Relaxed structures from a DFT study of Mn on Ga's site at the Ga core of the 30° Shockley partial in GaAs (F-43m)

They can include metastable forms and reference structures, such as a clean host or a free molecule. Learned potentials proposed many of the starting structures, and made any amorphous part.

The defect in the dipole's cell (As288Ga287Mn, net moment 4 μB), relaxed in r2SCAN:
576
Lattice="21.4436 -19.6645 0.9696 20.3312 19.6645 -0.8532 0 0 16.0337" pbc="T T T"
As 12.492 9.402 -0.358
Ga 28.725 10.231 -0.285
As 17.194 6.132 -0.183
Ga 26.454 6.95 -0.186
As 19.488 9.397 -0.166
As 26.426 9.397 -0.201
Ga 14.824 10.215 -0.24
Ga 21.804 10.212 -0.156
As 14.848 12.68 -0.224
Ga 24.119 13.486 -0.151
As 21.911 2.853 -0.058
Ga 17.256 3.678 -0.114
Ga 24.211 3.673 -0.074
As 24.152 6.125 -0.14
Ga 19.513 6.943 -0.146
As 21.806 12.666 -0.128
Ga 17.181 13.488 -0.146
As 17.242 15.945 -0.073
As 24.144 15.939 -0.081
Ga 15.19 0.404 0.05
Ga 19.575 16.779 -0.036
As 12.936 -0.445 0.107
Ga 22.036 0.402 0.058
Ga 12.971 -2.902 0.277
Ga 26.84 -2.873 0.263
As 29.284 -6.95 0.413
As 31.62 -3.61 0.423
Ga 10.73 -6.278 0.468
Ga 31.611 -6.09 0.508
As 10.737 -3.871 0.472
As 8.395 -7.001 0.597
Ga 6.112 -2.885 0.724
Ga 33.97 -2.799 0.811
As 6.172 -0.417 0.885
Ga 3.924 0.433 0.96
As 41.193 -0.421 1.077
As 34.062 -0.327 1.103
Ga 38.909 0.423 1.121
As 4.223 2.88 1.199
Ga 6.589 3.675 1.274
As 6.638 6.137 1.372
Ga 34.482 3.757 1.479
As 34.525 6.196 1.523
Ga 8.984 6.921 1.556
Ga 11.326 10.244 1.621
As 11.423 2.802 1.681
As 32.172 3.026 1.678
As 13.688 6.125 1.722
Ga 29.889 7.033 1.702
As 29.886 9.462 1.709
As 9.554 -0.616 1.841
Ga 13.737 3.665 1.797
As 27.614 6.145 1.813
Ga 16.014 6.942 1.805
As 15.999 9.401 1.777
As 22.961 9.393 1.846
Ga 18.323 10.213 1.834
Ga 25.269 10.21 1.813
As 25.264 12.659 1.837
As 18.435 2.858 1.916
As 25.375 2.86 1.939
Ga 20.744 3.673 1.934
Ga 27.669 3.69 1.877
As 20.68 6.126 1.868
Ga 22.991 6.941 1.864
As 18.338 12.671 1.86
Ga 20.659 13.489 1.885
Ga 23.026 16.778 1.949
As 29.996 -0.415 2.02
As 20.707 15.945 1.959
As 16.29 -0.414 2.101
As 23.195 -0.422 2.083
Ga 11.741 0.379 2.066
Ga 18.584 0.409 2.07
Ga 25.479 0.408 2.072
As 18.729 -16.782 2.186
Ga 21.045 -15.954 2.162
As 21.107 -13.499 2.244
As 21.038 -3.686 2.198
Ga 16.407 -2.865 2.213
Ga 23.346 -2.873 2.209
Ga 16.498 -12.659 2.3
Ga 23.429 -12.684 2.26
As 16.502 -10.212 2.329
As 23.448 -10.228 2.29
Ga 18.812 -9.401 2.287
Ga 25.773 -9.419 2.338
As 18.788 -6.95 2.273
As 25.762 -6.962 2.315
Ga 14.157 -6.146 2.344
Ga 21.098 -6.138 2.262
As 14.115 -3.696 2.293
As 28.04 -3.687 2.306
Ga 30.357 -2.83 2.349
Ga 28.085 -6.145 2.389
Ga 9.554 -2.985 2.43
Ga 32.113 0.683 2.376
As 30.448 -10.265 2.487
Ga 11.876 -9.425 2.464
As 11.865 -6.991 2.487
As 32.787 -6.942 2.542
Ga 7.237 -6.192 2.619
Ga 35.124 -6.143 2.732
As 7.25 -3.753 2.677
As 35.175 -3.675 2.796
Ga 7.518 0.397 2.825
Ga 37.533 -2.884 2.903
As 2.822 -0.422 2.959
Ga 0.545 0.423 3.004
As 37.742 -0.425 3.089
Ga 35.461 0.409 3.124
As 7.792 2.827 3.274
As 35.612 2.877 3.431
Ga 10.168 3.583 3.608
As 10.163 6.07 3.593
Ga 33.378 7.003 3.55
Ga 31.075 3.864 3.706
As 31.049 6.276 3.693
Ga 12.491 6.925 3.7
As 12.493 9.401 3.65
Ga 28.73 10.245 3.733
As 14.931 2.851 3.845
As 17.19 6.127 3.827
Ga 26.458 6.958 3.82
As 19.488 9.397 3.843
As 26.43 9.407 3.809
Ga 14.823 10.219 3.765
As 14.844 12.685 3.779
As 28.839 2.869 3.871
Ga 17.251 3.671 3.898
Ga 24.216 3.678 3.934
As 24.156 6.13 3.872
Ga 19.51 6.941 3.864
Ga 21.805 10.214 3.853
As 21.814 12.67 3.88
Ga 17.177 13.49 3.863
Ga 24.129 13.492 3.858
As 17.231 15.948 3.938
As 24.174 15.949 3.926
As 21.917 2.856 3.953
Ga 19.562 16.778 3.974
As 19.762 -0.415 4.08
As 26.627 -0.422 4.102
Ga 15.08 0.403 4.079
Ga 22.053 0.406 4.078
Ga 28.906 0.392 4.05
As 22.186 -16.781 4.157
Ga 17.582 -15.951 4.205
Ga 24.519 -15.955 4.178
As 17.576 -3.686 4.218
As 24.528 -3.693 4.235
Ga 19.876 -2.866 4.194
As 12.771 -0.434 4.163
As 17.641 -13.496 4.285
As 24.586 -13.499 4.265
Ga 19.954 -12.677 4.256
Ga 26.921 -12.691 4.334
As 19.967 -10.222 4.288
Ga 15.35 -9.4 4.345
Ga 22.284 -9.409 4.29
As 15.327 -6.955 4.335
As 22.265 -6.955 4.275
Ga 17.63 -6.136 4.278
Ga 24.584 -6.147 4.304
Ga 12.941 -2.882 4.29
Ga 26.842 -2.869 4.274
As 13.05 -10.23 4.434
As 26.95 -10.228 4.355
As 29.294 -6.94 4.416
As 31.651 -3.589 4.415
Ga 29.284 -9.416 4.464
Ga 10.684 -6.145 4.486
Ga 31.623 -6.077 4.508
As 10.648 -3.684 4.494
As 8.387 -6.98 4.612
Ga 6.164 -2.899 4.728
Ga 34.034 -2.854 4.813
As 6.36 -0.434 4.845
Ga 4.054 0.413 4.942
Ga 32.25 0.659 4.873
As 41.149 -0.421 5.094
Ga 38.868 0.424 5.138
As 34.383 -0.428 5.172
As 4.243 2.872 5.2
Ga 6.598 3.671 5.27
As 6.645 6.135 5.371
Ga 34.514 3.775 5.461
As 34.54 6.208 5.531
As 32.236 2.985 5.646
Ga 8.987 6.921 5.56
Ga 11.326 10.246 5.627
As 11.389 2.788 5.7
As 13.678 6.113 5.734
Ga 29.899 7.019 5.722
As 29.89 9.451 5.724
Ga 13.721 3.647 5.812
As 27.618 6.146 5.82
Ga 16.006 6.937 5.812
As 15.995 9.398 5.782
Ga 18.321 10.212 5.841
Ga 25.267 10.207 5.823
As 18.438 2.859 5.924
As 25.381 2.859 5.948
Ga 20.747 3.674 5.942
Ga 27.671 3.692 5.855
As 20.68 6.127 5.877
Ga 22.99 6.941 5.873
As 22.959 9.392 5.856
As 18.337 12.67 5.866
As 25.258 12.654 5.852
Ga 20.659 13.491 5.89
Ga 23.03 16.784 5.948
As 30.261 -0.347 6.013
As 20.71 15.947 5.961
As 16.307 -0.418 6.069
As 23.212 -0.418 6.106
Ga 18.594 0.41 6.06
Ga 25.504 0.408 6.095
As 18.72 -16.781 6.191
Ga 21.04 -15.951 6.17
As 21.044 -3.682 6.212
Ga 16.407 -2.869 6.211
Ga 23.355 -2.87 6.221
Ga 11.596 0.369 6.187
As 21.105 -13.496 6.252
Ga 16.512 -12.653 6.305
Ga 23.427 -12.676 6.268
As 16.507 -10.207 6.34
As 23.452 -10.22 6.298
Ga 18.817 -9.396 6.298
Ga 25.779 -9.409 6.347
As 18.791 -6.946 6.286
As 25.776 -6.949 6.322
Ga 14.161 -6.151 6.342
Ga 21.102 -6.134 6.273
As 14.116 -3.702 6.282
As 28.076 -3.663 6.305
Ga 30.397 -2.791 6.336
Ga 11.879 -9.434 6.442
As 11.867 -6.999 6.442
Ga 28.104 -6.128 6.393
As 30.449 -10.264 6.494
As 32.788 -6.94 6.548
Ga 7.231 -6.2 6.643
Ga 9.527 -2.984 6.592
As 7.229 -3.764 6.719
Ga 35.131 -6.164 6.752
As 35.185 -3.703 6.826
Ga 37.536 -2.886 6.926
As 2.846 -0.415 6.92
Ga 7.367 0.417 6.945
Ga 0.561 0.424 6.981
As 37.752 -0.425 7.147
As 9.539 -0.608 7.159
Ga 35.494 0.461 7.18
As 7.76 2.844 7.293
As 35.623 2.909 7.438
Ga 10.151 3.589 7.625
As 10.155 6.073 7.604
Ga 33.383 7.01 7.556
Ga 31.082 3.762 7.67
As 31.078 6.202 7.692
Ga 12.486 6.926 7.708
As 12.491 9.403 7.659
Ga 28.727 10.226 7.746
As 17.192 6.134 7.834
Ga 26.457 6.946 7.83
As 26.427 9.394 7.818
Ga 14.826 10.209 7.776
As 14.851 12.672 7.794
As 14.944 2.849 7.851
As 28.827 2.892 7.876
Ga 17.253 3.681 7.903
Ga 24.219 3.675 7.943
As 24.154 6.126 7.881
Ga 19.51 6.945 7.871
As 19.485 9.399 7.851
Ga 21.802 10.214 7.862
As 21.804 12.668 7.889
Ga 17.182 13.487 7.873
Ga 24.116 13.487 7.868
As 24.142 15.94 7.937
Ga 29.032 0.452 7.996
As 21.918 2.854 7.962
As 17.244 15.946 7.951
Ga 19.577 16.779 7.984
As 12.931 -0.445 8.124
As 19.745 -0.412 8.094
As 26.737 -0.411 8.092
Ga 15.185 0.404 8.068
Ga 22.046 0.403 8.091
As 22.188 -16.781 8.16
Ga 24.523 -15.957 8.178
Ga 17.601 -15.942 8.22
As 17.566 -3.681 8.227
As 24.552 -3.68 8.242
Ga 19.869 -2.863 8.201
As 17.647 -13.489 8.296
As 24.588 -13.5 8.267
Ga 19.96 -12.672 8.266
Ga 26.924 -12.699 8.338
As 19.974 -10.218 8.297
Ga 22.291 -9.403 8.3
As 15.317 -6.952 8.346
As 22.277 -6.948 8.282
Ga 17.623 -6.132 8.288
Ga 24.598 -6.136 8.311
Ga 12.969 -2.902 8.295
Ga 26.876 -2.864 8.279
As 13.035 -10.214 8.442
As 26.951 -10.232 8.362
Ga 15.343 -9.4 8.353
As 29.292 -6.942 8.426
As 31.635 -3.602 8.423
Ga 29.283 -9.419 8.472
Ga 10.729 -6.278 8.486
Ga 31.621 -6.091 8.519
As 10.735 -3.871 8.49
As 8.395 -7.005 8.621
Ga 6.111 -2.882 8.742
Ga 34 -2.888 8.822
As 6.169 -0.415 8.903
Ga 3.921 0.434 8.978
As 34.297 -0.425 9.143
As 41.203 -0.421 9.104
Ga 38.924 0.425 9.154
As 4.221 2.881 9.216
Ga 6.587 3.675 9.29
As 6.637 6.137 9.388
Ga 34.549 3.776 9.488
As 34.538 6.209 9.539
Ga 8.983 6.921 9.572
Ga 11.324 10.244 9.638
Ga 32.238 0.656 9.659
As 11.421 2.802 9.697
As 32.232 3.04 9.709
As 13.686 6.126 9.739
Ga 29.92 6.981 9.723
As 29.899 9.423 9.727
Ga 13.735 3.666 9.814
As 27.625 6.141 9.83
Ga 16.012 6.943 9.823
As 15.997 9.402 9.797
Ga 25.268 10.209 9.829
As 9.55 -0.616 9.86
As 18.433 2.859 9.931
Ga 20.742 3.675 9.948
Ga 27.673 3.692 9.891
As 20.678 6.127 9.884
Ga 22.988 6.943 9.88
As 22.959 9.394 9.863
Ga 18.321 10.214 9.852
As 18.336 12.671 9.88
As 25.263 12.658 9.854
Ga 20.657 13.49 9.903
As 25.388 2.855 9.954
As 20.706 15.945 9.98
Ga 23.025 16.778 9.968
As 16.285 -0.415 10.117
As 23.252 -0.415 10.097
As 30.149 -0.406 10.108
Ga 11.737 0.379 10.084
Ga 18.577 0.409 10.085
Ga 25.561 0.405 10.088
As 18.729 -16.778 10.207
Ga 21.047 -15.951 10.181
As 21.05 -3.679 10.213
Ga 16.405 -2.866 10.229
Ga 23.362 -2.867 10.224
As 21.11 -13.495 10.261
Ga 16.514 -12.653 10.317
Ga 23.432 -12.68 10.276
As 16.507 -10.208 10.345
As 23.454 -10.222 10.306
Ga 18.818 -9.396 10.304
As 25.775 -6.951 10.331
As 18.794 -6.945 10.289
Ga 21.106 -6.132 10.277
As 14.113 -3.7 10.309
As 28.076 -3.67 10.326
Ga 25.78 -9.412 10.355
Ga 14.156 -6.15 10.36
Ga 28.102 -6.135 10.407
Ga 9.553 -2.984 10.447
Ga 30.419 -2.863 10.394
As 30.446 -10.265 10.504
Ga 11.878 -9.435 10.478
As 11.864 -6.999 10.502
As 32.784 -6.941 10.564
Ga 7.235 -6.19 10.638
As 7.249 -3.751 10.695
Ga 35.128 -6.167 10.757
As 35.179 -3.707 10.829
Ga 7.517 0.398 10.842
Ga 37.528 -2.887 10.926
As 2.823 -0.422 10.981
Ga 0.546 0.423 11.031
As 37.734 -0.421 11.121
Ga 35.474 0.465 11.208
As 7.791 2.828 11.29
As 35.614 2.917 11.481
Ga 10.167 3.583 11.624
As 10.162 6.07 11.61
Ga 33.385 6.994 11.575
As 31.077 6.195 11.716
Ga 12.49 6.926 11.717
As 12.491 9.402 11.668
Ga 28.735 10.234 11.74
Ga 31.074 3.759 11.791
As 17.189 6.127 11.844
Ga 26.459 6.955 11.836
As 26.431 9.404 11.822
Ga 14.822 10.218 11.789
As 14.841 12.683 11.81
As 14.93 2.85 11.861
As 28.819 2.88 11.908
Ga 17.249 3.672 11.914
Ga 24.216 3.677 11.947
As 24.156 6.129 11.884
Ga 19.508 6.942 11.88
As 19.487 9.397 11.859
Ga 21.804 10.214 11.87
As 21.813 12.67 11.897
Ga 17.173 13.49 11.882
Ga 24.128 13.492 11.874
As 24.174 15.948 11.943
As 21.918 2.856 11.962
As 17.225 15.949 11.961
Ga 19.558 16.777 11.994
As 19.767 -0.415 12.085
As 26.727 -0.414 12.124
Ga 15.076 0.402 12.095
Ga 22.06 0.404 12.074
Ga 29.027 0.444 12.148
As 22.185 -16.781 12.177
Ga 24.518 -15.955 12.196
Ga 17.594 -15.942 12.234
As 17.576 -3.686 12.232
As 24.543 -3.684 12.249
Ga 19.877 -2.866 12.205
As 12.768 -0.435 12.179
As 17.646 -13.488 12.308
As 24.585 -13.499 12.283
Ga 19.959 -12.672 12.274
As 19.971 -10.217 12.305
Ga 22.288 -9.405 12.307
As 22.271 -6.949 12.29
Ga 17.63 -6.137 12.294
Ga 24.592 -6.141 12.319
Ga 12.94 -2.884 12.306
Ga 26.863 -2.868 12.296
Ga 26.92 -12.693 12.351
As 13.047 -10.238 12.45
As 26.948 -10.23 12.373
Ga 15.349 -9.405 12.362
As 15.326 -6.959 12.351
As 29.291 -6.945 12.439
Ga 29.282 -9.419 12.482
Ga 10.684 -6.148 12.5
Ga 31.618 -6.082 12.536
As 10.647 -3.688 12.51
As 31.652 -3.599 12.472
As 8.389 -6.988 12.623
Ga 6.164 -2.896 12.744
Ga 34.04 -2.838 12.832
As 6.362 -0.433 12.863
Ga 4.057 0.414 12.96
As 34.216 -0.399 13.09
As 41.14 -0.421 13.119
Ga 38.854 0.421 13.171
As 4.243 2.872 13.217
Ga 6.598 3.671 13.286
As 6.644 6.135 13.388
Ga 34.486 3.801 13.526
As 34.542 6.228 13.563
Ga 8.987 6.921 13.577
Ga 11.325 10.245 13.647
As 11.389 2.788 13.717
As 32.234 2.954 13.749
Ga 29.906 7.005 13.728
As 29.892 9.441 13.728
Ga 13.721 3.647 13.829
As 13.678 6.113 13.75
As 27.616 6.148 13.835
Ga 16.006 6.936 13.831
As 15.995 9.397 13.803
Ga 25.268 10.206 13.837
As 18.438 2.858 13.937
Ga 27.654 3.699 13.91
As 20.68 6.126 13.891
Ga 22.99 6.94 13.887
As 22.959 9.391 13.871
Ga 18.321 10.211 13.858
As 18.338 12.669 13.883
As 25.259 12.653 13.866
Ga 20.659 13.489 13.907
As 25.369 2.856 13.959
Ga 20.746 3.673 13.954
As 20.711 15.945 13.978
Ga 23.03 16.783 13.964
As 16.308 -0.419 14.081
As 23.203 -0.422 14.099
Ga 18.595 0.408 14.067
Ga 25.493 0.403 14.081
As 18.719 -16.783 14.219
Ga 21.039 -15.954 14.191
As 21.042 -3.683 14.225
Ga 16.408 -2.87 14.225
Ga 23.351 -2.872 14.231
As 30.192 -0.388 14.174
Ga 11.598 0.369 14.205
As 21.102 -13.499 14.271
Ga 23.424 -12.681 14.286
Ga 16.515 -12.646 14.33
As 23.447 -10.225 14.315
Ga 18.817 -9.394 14.315
As 25.763 -6.962 14.341
As 18.79 -6.945 14.302
Ga 21.101 -6.135 14.288
As 14.116 -3.703 14.297
As 28.049 -3.692 14.334
As 16.508 -10.202 14.359
Ga 25.773 -9.419 14.365
Ga 14.16 -6.153 14.358
Ga 28.088 -6.148 14.416
Ga 30.361 -2.824 14.397
As 30.448 -10.266 14.512
Ga 11.877 -9.437 14.458
As 11.867 -7.002 14.457
Mn 32.446 0.591 14.521
As 32.783 -6.943 14.573
Ga 9.528 -2.985 14.608
Ga 7.232 -6.201 14.652
As 7.231 -3.765 14.732
Ga 35.118 -6.146 14.777
As 35.161 -3.682 14.861
Ga 37.515 -2.889 14.944
As 2.848 -0.416 14.936
Ga 0.563 0.422 14.997
Ga 7.369 0.418 14.962
As 9.54 -0.609 15.178
As 37.695 -0.426 15.164
Ga 35.417 0.441 15.152
As 7.761 2.844 15.31
As 35.611 2.899 15.473
Ga 10.152 3.589 15.642
As 10.155 6.073 15.621
Ga 33.366 7.019 15.585
Ga 31.06 3.813 15.707
As 31.051 6.242 15.727
Ga 12.487 6.926 15.725
As 14.946 2.848 15.868
As 28.81 2.88 15.901
Ga 28.876 0.415 16.033
As 19.738 -0.414 16.102
As 26.612 -0.426 16.115
As 22.191 -16.783 16.178
Ga 24.525 -15.958 16.196
Ga 17.586 -15.946 16.242
As 17.564 -3.681 16.243
Ga 19.867 -2.865 16.215
As 17.642 -13.492 16.317
As 24.587 -13.502 16.285
Ga 19.955 -12.677 16.285
As 19.968 -10.223 16.314
Ga 22.284 -9.41 16.317
As 22.265 -6.957 16.3
Ga 17.622 -6.132 16.304
Ga 24.583 -6.148 16.329
As 24.525 -3.695 16.259
Ga 26.923 -12.702 16.356
As 26.947 -10.237 16.38
Ga 15.341 -9.397 16.372
As 15.316 -6.95 16.363
As 13.031 -10.206 16.463
Ga 29.28 -9.424 16.49
